Relaxed structures from a DFT study of cyclo[C(CH2CH3)CCHCHCH] adsorbed on Ru(10-15)

They can include metastable forms and reference structures, such as a clean host or a free molecule. Learned potentials proposed many of the starting structures, and made any amorphous part.

A slab (C7H8Ru80), relaxed in rev-vdW-DF2 with the first 40 atoms held:
95
Lattice="12.5651 0 0 -1.1695 10.7792 0 0 0 25" pbc="T T F"
Ru 6.883 0.747 6
Ru 6.591 3.442 6
Ru 6.299 6.136 6
Ru 6.006 8.831 6
Ru 0.308 0.034 6.134
Ru 0.016 2.728 6.134
Ru -0.276 5.423 6.134
Ru -0.569 8.118 6.134
Ru 4.544 1.856 6.803
Ru 4.252 4.551 6.803
Ru 3.96 7.246 6.803
Ru 3.667 9.941 6.803
Ru 10.535 1.143 6.937
Ru 10.242 3.838 6.937
Ru 9.95 6.533 6.937
Ru 9.657 9.227 6.937
Ru 2.498 0.271 7.607
Ru 2.205 2.966 7.607
Ru 1.913 5.661 7.607
Ru 1.621 8.355 7.607
Ru 8.196 2.252 7.741
Ru 7.903 4.947 7.741
Ru 7.611 7.642 7.741
Ru 7.318 10.337 7.741
Ru 0.159 1.381 8.411
Ru -0.134 4.075 8.411
Ru -0.426 6.77 8.411
Ru -0.718 9.465 8.411
Ru 6.149 0.667 8.544
Ru 5.857 3.362 8.544
Ru 5.564 6.057 8.544
Ru 5.272 8.752 8.544
Ru 10.385 2.49 9.214
Ru 10.092 5.185 9.214
Ru 9.8 7.88 9.214
Ru 9.508 10.574 9.214
Ru 3.81 1.777 9.348
Ru 3.518 4.471 9.348
Ru 3.225 7.166 9.348
Ru 2.933 9.861 9.348
Ru 8.343 0.908 10.006
Ru 8.062 3.61 10.016
Ru 7.756 6.299 10.024
Ru 7.481 8.981 10.021
Ru 1.767 0.189 10.109
Ru 1.479 2.885 10.109
Ru 1.181 5.576 10.109
Ru 0.89 8.276 10.107
Ru 6.002 2.005 10.795
Ru 5.695 4.71 10.787
Ru 5.402 7.402 10.788
Ru 5.12 10.108 10.794
Ru 11.973 1.291 10.938
Ru 11.673 3.993 10.946
Ru 11.398 6.694 10.942
Ru 11.087 9.385 10.947
Ru 3.927 0.429 11.632
Ru 3.641 3.121 11.639
Ru 3.344 5.811 11.635
Ru 3.053 8.52 11.64
Ru 9.627 2.39 11.73
Ru 8.756 10.511 11.697
Ru 9.344 5.091 11.769
Ru 9.052 7.817 11.799
Ru 1.575 1.534 12.319
Ru 1.304 4.213 12.33
Ru 1.034 6.929 12.322
Ru 0.714 9.612 12.33
Ru 7.544 0.829 12.472
Ru 7.231 3.476 12.46
Ru 6.642 8.927 12.468
Ru 6.911 6.21 12.563
Ru 11.92 2.625 13.089
Ru 11.726 5.367 13.114
Ru 11.416 8.037 13.132
Ru 11.046 10.768 13.112
Ru 5.306 1.935 13.231
Ru 5.006 4.63 13.232
Ru 4.701 7.329 13.232
Ru 4.423 10.034 13.23
C 8.596 6.395 13.683
C 9.408 5.242 14.1
C 9.253 7.611 14.236
H 8.982 4.255 14.302
H 7.525 8.951 14.384
H 9.384 10.557 14.436
C 10.564 5.712 14.853
C 10.495 7.17 14.889
C 8.445 8.669 14.96
C 9.171 9.942 15.354
H 11.025 5.128 15.658
H 10.934 7.727 15.724
H 8.035 8.186 15.87
H 10.106 9.754 15.9
H 8.533 10.59 15.974

A slab (C7H8Ru80), relaxed in rev-vdW-DF2 with the first 40 atoms held:
95
Lattice="12.5651 0 0 -1.1695 10.7792 0 0 0 25" pbc="T T F"
Ru 6.883 0.747 6
Ru 6.591 3.442 6
Ru 6.299 6.136 6
Ru 6.006 8.831 6
Ru 0.308 0.034 6.134
Ru 0.016 2.728 6.134
Ru -0.276 5.423 6.134
Ru -0.569 8.118 6.134
Ru 4.544 1.856 6.803
Ru 4.252 4.551 6.803
Ru 3.96 7.246 6.803
Ru 3.667 9.941 6.803
Ru 10.535 1.143 6.937
Ru 10.242 3.838 6.937
Ru 9.95 6.533 6.937
Ru 9.657 9.227 6.937
Ru 2.498 0.271 7.607
Ru 2.205 2.966 7.607
Ru 1.913 5.661 7.607
Ru 1.621 8.355 7.607
Ru 8.196 2.252 7.741
Ru 7.903 4.947 7.741
Ru 7.611 7.642 7.741
Ru 7.318 10.337 7.741
Ru 0.159 1.381 8.411
Ru -0.134 4.075 8.411
Ru -0.426 6.77 8.411
Ru -0.718 9.465 8.411
Ru 6.149 0.667 8.544
Ru 5.857 3.362 8.544
Ru 5.564 6.057 8.544
Ru 5.272 8.752 8.544
Ru 10.385 2.49 9.214
Ru 10.092 5.185 9.214
Ru 9.8 7.88 9.214
Ru 9.508 10.574 9.214
Ru 3.81 1.777 9.348
Ru 3.518 4.471 9.348
Ru 3.225 7.166 9.348
Ru 2.933 9.861 9.348
Ru 8.356 0.917 10.021
Ru 8.05 3.596 10.023
Ru 7.771 6.287 10.017
Ru 7.466 8.988 10.006
Ru 1.769 0.194 10.109
Ru 1.474 2.886 10.109
Ru 1.181 5.585 10.106
Ru 0.891 8.277 10.109
Ru 5.987 2.015 10.789
Ru 5.694 4.707 10.786
Ru 5.417 7.414 10.792
Ru 5.12 10.09 10.796
Ru 11.965 1.295 10.946
Ru 11.691 3.991 10.941
Ru 11.382 6.688 10.947
Ru 11.094 9.39 10.938
Ru 3.933 0.42 11.638
Ru 3.636 3.111 11.635
Ru 3.346 5.82 11.644
Ru 3.052 8.517 11.63
Ru 9.04 7.814 11.729
Ru 8.759 10.475 11.698
Ru 9.641 2.392 11.797
Ru 9.341 5.115 11.77
Ru 1.585 1.538 12.332
Ru 1.327 4.239 12.322
Ru 1.011 6.936 12.329
Ru 0.698 9.621 12.319
Ru 7.525 0.792 12.468
Ru 6.93 6.243 12.461
Ru 6.67 8.894 12.471
Ru 7.205 3.504 12.561
Ru 11.999 2.682 13.13
Ru 11.726 5.356 13.114
Ru 11.33 8.076 13.09
Ru 11.047 10.713 13.112
Ru 5.289 1.934 13.235
Ru 5.003 4.635 13.229
Ru 4.719 7.334 13.229
Ru 4.427 10.014 13.233
C 8.89 3.685 13.679
C 9.433 4.983 14.104
C 9.796 2.635 14.228
H 8.805 5.854 14.306
H 8.388 0.964 14.386
H 9.371 10.559 14.421
C 10.914 3.334 14.883
C 10.664 4.772 14.854
C 9.233 1.432 14.956
C 10.213 0.339 15.343
H 11.461 2.882 15.719
H 10.987 5.439 15.661
H 11.093 0.721 15.878
H 8.737 1.818 15.87
H 8.562 10.353 15.969

A slab (C7H8Ru80), relaxed in rev-vdW-DF2 with the first 40 atoms held:
95
Lattice="12.5651 0 0 -1.1695 10.7792 0 0 0 25" pbc="T T F"
Ru 6.883 0.747 6
Ru 6.591 3.442 6
Ru 6.299 6.136 6
Ru 6.006 8.831 6
Ru 0.308 0.034 6.134
Ru 0.016 2.728 6.134
Ru -0.276 5.423 6.134
Ru -0.569 8.118 6.134
Ru 4.544 1.856 6.803
Ru 4.252 4.551 6.803
Ru 3.96 7.246 6.803
Ru 3.667 9.941 6.803
Ru 10.535 1.143 6.937
Ru 10.242 3.838 6.937
Ru 9.95 6.533 6.937
Ru 9.657 9.227 6.937
Ru 2.498 0.271 7.607
Ru 2.205 2.966 7.607
Ru 1.913 5.661 7.607
Ru 1.621 8.355 7.607
Ru 8.196 2.252 7.741
Ru 7.903 4.947 7.741
Ru 7.611 7.642 7.741
Ru 7.318 10.337 7.741
Ru 0.159 1.381 8.411
Ru -0.134 4.075 8.411
Ru -0.426 6.77 8.411
Ru -0.718 9.465 8.411
Ru 6.149 0.667 8.544
Ru 5.857 3.362 8.544
Ru 5.564 6.057 8.544
Ru 5.272 8.752 8.544
Ru 10.385 2.49 9.214
Ru 10.092 5.185 9.214
Ru 9.8 7.88 9.214
Ru 9.508 10.574 9.214
Ru 3.81 1.777 9.348
Ru 3.518 4.471 9.348
Ru 3.225 7.166 9.348
Ru 2.933 9.861 9.348
Ru 8.339 0.909 10.023
Ru 8.069 3.593 10.019
Ru 7.759 6.295 10.006
Ru 7.477 8.998 10.018
Ru 1.765 0.188 10.108
Ru 1.474 2.888 10.106
Ru 1.183 5.58 10.108
Ru 0.894 8.277 10.107
Ru 5.985 2.013 10.789
Ru 5.703 4.72 10.794
Ru 5.416 7.395 10.796
Ru 5.108 10.098 10.786
Ru 11.982 1.303 10.941
Ru 11.673 3.994 10.947
Ru 11.386 6.687 10.933
Ru 11.087 9.382 10.946
Ru 3.927 0.422 11.636
Ru 3.638 3.128 11.64
Ru 3.344 5.818 11.631
Ru 3.054 8.507 11.64
Ru 9.346 5.126 11.711
Ru 9.042 7.779 11.734
Ru 9.634 2.424 11.8
Ru 8.758 10.482 11.766
Ru 1.617 1.541 12.322
Ru 1.302 4.23 12.329
Ru 0.992 6.926 12.316
Ru 0.716 9.61 12.33
Ru 7.233 3.536 12.464
Ru 6.957 6.221 12.471
Ru 6.645 8.867 12.461
Ru 7.489 0.811 12.558
Ru 12.003 2.655 13.129
Ru 11.63 5.385 13.093
Ru 11.335 8.009 13.09
Ru 11.135 10.763 13.118
Ru 5.285 1.939 13.235
Ru 5.004 4.642 13.23
Ru 4.721 7.323 13.233
Ru 4.418 10.017 13.232
C 9.164 0.999 13.681
C 8.855 10.664 14.115
C 9.768 2.246 14.205
H 8.138 3.759 14.246
H 8.468 9.666 14.329
C 11.157 0.422 14.861
C 11.026 1.876 14.874
C 8.957 3.326 14.887
H 9.599 4.206 15.076
H 11.423 2.475 15.704
H 10.479 10.651 15.672
H 7.623 1.982 15.951
C 8.298 2.823 16.172
H 7.711 3.625 16.643
H 9.054 2.477 16.894

A slab (C7H8Ru80), relaxed in rev-vdW-DF2 with the first 40 atoms held:
95
Lattice="12.5651 0 0 -1.1695 10.7792 0 0 0 25" pbc="T T F"
Ru 6.883 0.747 6
Ru 6.591 3.442 6
Ru 6.299 6.136 6
Ru 6.006 8.831 6
Ru 0.308 0.034 6.134
Ru 0.016 2.728 6.134
Ru -0.276 5.423 6.134
Ru -0.569 8.118 6.134
Ru 4.544 1.856 6.803
Ru 4.252 4.551 6.803
Ru 3.96 7.246 6.803
Ru 3.667 9.941 6.803
Ru 10.535 1.143 6.937
Ru 10.242 3.838 6.937
Ru 9.95 6.533 6.937
Ru 9.657 9.227 6.937
Ru 2.498 0.271 7.607
Ru 2.205 2.966 7.607
Ru 1.913 5.661 7.607
Ru 1.621 8.355 7.607
Ru 8.196 2.252 7.741
Ru 7.903 4.947 7.741
Ru 7.611 7.642 7.741
Ru 7.318 10.337 7.741
Ru 0.159 1.381 8.411
Ru -0.134 4.075 8.411
Ru -0.426 6.77 8.411
Ru -0.718 9.465 8.411
Ru 6.149 0.667 8.544
Ru 5.857 3.362 8.544
Ru 5.564 6.057 8.544
Ru 5.272 8.752 8.544
Ru 10.385 2.49 9.214
Ru 10.092 5.185 9.214
Ru 9.8 7.88 9.214
Ru 9.508 10.574 9.214
Ru 3.81 1.777 9.348
Ru 3.518 4.471 9.348
Ru 3.225 7.166 9.348
Ru 2.933 9.861 9.348
Ru 8.36 0.916 10.018
Ru 8.048 3.597 10.022
Ru 7.771 6.288 10.018
Ru 7.467 8.991 10.006
Ru 1.77 0.193 10.108
Ru 1.474 2.884 10.109
Ru 1.181 5.583 10.105
Ru 0.892 8.275 10.108
Ru 5.986 2.015 10.79
Ru 5.691 4.71 10.786
Ru 5.416 7.414 10.793
Ru 5.118 10.088 10.798
Ru 11.965 1.297 10.946
Ru 11.69 3.992 10.941
Ru 11.38 6.688 10.947
Ru 11.093 9.384 10.933
Ru 3.934 0.421 11.636
Ru 3.636 3.112 11.636
Ru 3.343 5.821 11.643
Ru 3.05 8.52 11.633
Ru 9.039 7.816 11.732
Ru 8.765 10.473 11.712
Ru 9.637 2.395 11.798
Ru 9.34 5.115 11.767
Ru 1.591 1.532 12.33
Ru 1.325 4.236 12.322
Ru 1.01 6.929 12.329
Ru 0.7 9.619 12.316
Ru 7.533 0.795 12.465
Ru 6.928 6.242 12.461
Ru 6.668 8.891 12.472
Ru 7.196 3.513 12.557
Ru 12 2.676 13.129
Ru 11.722 5.35 13.118
Ru 11.329 8.084 13.091
Ru 11.048 10.708 13.093
Ru 5.288 1.935 13.237
Ru 4.999 4.638 13.231
Ru 4.717 7.336 13.229
Ru 4.424 10.016 13.234
C 8.873 3.696 13.679
C 9.467 4.969 14.116
H 8.49 0.766 14.237
C 9.737 2.61 14.2
H 8.871 5.861 14.327
C 9.178 1.382 14.885
C 10.881 3.247 14.873
C 10.689 4.695 14.863
H 9.999 0.672 15.095
H 11.397 2.75 15.704
H 11.045 5.339 15.674
H 7.553 2.394 15.909
C 8.4 1.736 16.153
H 8.009 0.827 16.632
H 9.045 2.259 16.876

A slab (C7H8Ru80), relaxed in rev-vdW-DF2 with the first 40 atoms held:
95
Lattice="12.5651 0 0 -1.1695 10.7792 0 0 0 25" pbc="T T F"
Ru 6.883 0.747 6
Ru 6.591 3.442 6
Ru 6.299 6.136 6
Ru 6.006 8.831 6
Ru 0.308 0.034 6.134
Ru 0.016 2.728 6.134
Ru -0.276 5.423 6.134
Ru -0.569 8.118 6.134
Ru 4.544 1.856 6.803
Ru 4.252 4.551 6.803
Ru 3.96 7.246 6.803
Ru 3.667 9.941 6.803
Ru 10.535 1.143 6.937
Ru 10.242 3.838 6.937
Ru 9.95 6.533 6.937
Ru 9.657 9.227 6.937
Ru 2.498 0.271 7.607
Ru 2.205 2.966 7.607
Ru 1.913 5.661 7.607
Ru 1.621 8.355 7.607
Ru 8.196 2.252 7.741
Ru 7.903 4.947 7.741
Ru 7.611 7.642 7.741
Ru 7.318 10.337 7.741
Ru 0.159 1.381 8.411
Ru -0.134 4.075 8.411
Ru -0.426 6.77 8.411
Ru -0.718 9.465 8.411
Ru 6.149 0.667 8.544
Ru 5.857 3.362 8.544
Ru 5.564 6.057 8.544
Ru 5.272 8.752 8.544
Ru 10.385 2.49 9.214
Ru 10.092 5.185 9.214
Ru 9.8 7.88 9.214
Ru 9.508 10.574 9.214
Ru 3.81 1.777 9.348
Ru 3.518 4.471 9.348
Ru 3.225 7.166 9.348
Ru 2.933 9.861 9.348
Ru 8.344 0.905 10.013
Ru 8.057 3.601 10.025
Ru 7.762 6.297 10.004
Ru 7.474 8.989 10.006
Ru 1.763 0.189 10.11
Ru 1.475 2.89 10.112
Ru 1.177 5.583 10.108
Ru 0.889 8.276 10.11
Ru 5.976 2.011 10.831
Ru 5.704 4.716 10.795
Ru 5.424 7.401 10.786
Ru 5.121 10.108 10.781
Ru 11.97 1.298 10.931
Ru 11.675 3.995 10.931
Ru 11.386 6.692 10.933
Ru 11.093 9.383 10.933
Ru 3.912 0.424 11.629
Ru 3.636 3.129 11.615
Ru 3.335 5.813 11.646
Ru 9.621 2.407 11.738
Ru 9.336 5.112 11.741
Ru 9.049 7.798 11.739
Ru 3.047 8.522 11.652
Ru 8.757 10.489 11.738
Ru 1.57 1.533 12.312
Ru 1.278 4.231 12.318
Ru 0.991 6.93 12.325
Ru 0.698 9.617 12.325
Ru 7.59 0.783 12.457
Ru 7.296 3.526 12.472
Ru 6.966 6.213 12.47
Ru 6.668 8.918 12.462
Ru 11.884 2.653 13.077
Ru 11.595 5.348 13.076
Ru 11.305 8.044 13.081
Ru 11.01 10.741 13.079
Ru 4.735 7.346 13.216
Ru 4.449 9.991 13.209
Ru 5.006 4.799 13.29
Ru 5.313 1.887 13.402
H 7.932 3.838 14.491
H 2.857 2.858 14.805
C 5.029 3.504 14.853
C 3.895 2.603 15.005
H 8.709 1.449 15.067
C 6.211 2.746 15.267
C 4.369 1.325 15.412
C 7.599 3.291 15.421
H 3.758 0.441 15.586
C 5.791 1.41 15.574
C 8.659 2.269 15.804
H 9.653 2.74 15.829
H 6.436 0.603 15.916
H 7.559 4.116 16.158
H 8.459 1.838 16.797
